Relaxed structures from a DFT study of gaseous Sn(acac)2; name: bis(acetylacetonato)tin

They can include metastable forms and fragments. An ion may have rearranged or come apart. Learned potentials proposed many of the starting structures.

The neutral form of Sn(acac)2 (10 C, 14 H, 4 O and 1 Sn atoms, singlet), relaxed in ωB97X-D3(BJ):
29
pbc="F F F"
Sn -1.617 -0.544 1.948
C 0.404 -3.962 -0.207
C 0.291 -2.639 0.514
O -0.688 -2.515 1.301
C 1.269 -1.64 0.283
C 1.319 -0.423 0.965
C 2.484 0.511 0.756
O 0.439 0.005 1.795
H -0.464 -4.064 -0.878
H 0.347 -4.778 0.527
H 1.329 -4.051 -0.793
H 2.082 -1.869 -0.406
H 2.101 1.459 0.348
H 3.241 0.098 0.076
H 2.945 0.733 1.731
C -0.94 3.785 0.844
C -1.242 2.32 0.628
O -1.732 1.7 1.612
C -0.974 1.739 -0.636
C -1.305 0.426 -0.978
C -1.117 -0.054 -2.395
O -1.781 -0.457 -0.178
H -0.611 4.293 -0.072
H -0.153 3.866 1.611
H -1.837 4.281 1.244
H -0.565 2.379 -1.418
H -0.75 0.735 -3.065
H -0.4 -0.891 -2.385
H -2.074 -0.444 -2.772

The cation of Sn(acac)2 (10 C, 14 H, 4 O and 1 Sn atoms, charge +1, doublet), relaxed in ωB97X-D3(BJ):
29
pbc="F F F"
Sn -0.843 -0.415 0.961
C 3.47 -0.632 1.143
C 2.078 -1.112 0.873
O 1.164 -0.203 1.055
C 1.836 -2.421 0.459
C 0.581 -2.976 0.149
C 0.468 -4.395 -0.316
O -0.543 -2.348 0.224
H 3.531 -0.284 2.186
H 3.679 0.236 0.499
H 4.219 -1.413 0.968
H 2.702 -3.072 0.352
H -0.17 -4.95 0.388
H 1.446 -4.886 -0.396
H -0.038 -4.41 -1.294
C -1.525 3.877 1.515
C -1.412 2.567 0.797
O -0.997 1.591 1.529
C -1.739 2.469 -0.568
C -1.653 1.32 -1.354
C -2.004 1.352 -2.808
O -1.27 0.149 -0.931
H -1.843 4.69 0.851
H -0.551 4.121 1.967
H -2.247 3.767 2.34
H -2.078 3.379 -1.06
H -2.309 2.351 -3.14
H -1.134 1.015 -3.393
H -2.818 0.633 -2.995

The anion of Sn(acac)2 (10 C, 14 H, 4 O and 1 Sn atoms, charge -1, doublet), relaxed in ωB97X-D3(BJ):
29
pbc="F F F"
Sn 0.348 1.758 -1.923
C 1.908 -0.382 1.512
C 1.098 0.764 0.943
O 1.518 1.187 -0.194
C 0.009 1.258 1.654
C -0.804 2.368 1.244
C -2.036 2.67 2.09
O -0.599 3.085 0.252
H 2.963 -0.072 1.592
H 1.856 -1.218 0.797
H 1.546 -0.71 2.497
H -0.257 0.75 2.583
H -2.899 2.188 1.6
H -2.217 3.755 2.105
H -1.958 2.282 3.117
C -2.179 -1.194 -0.053
C -1.097 -0.695 -0.969
O -1.244 0.598 -1.322
C -0.037 -1.509 -1.389
C 1.021 -1.164 -2.24
C 2.113 -2.139 -2.59
O 1.165 0.047 -2.803
H -2.188 -0.608 0.886
H -2.042 -2.258 0.201
H -3.176 -1.071 -0.518
H -0.034 -2.534 -1.001
H 3.096 -1.763 -2.246
H 1.94 -3.13 -2.139
H 2.19 -2.264 -3.687
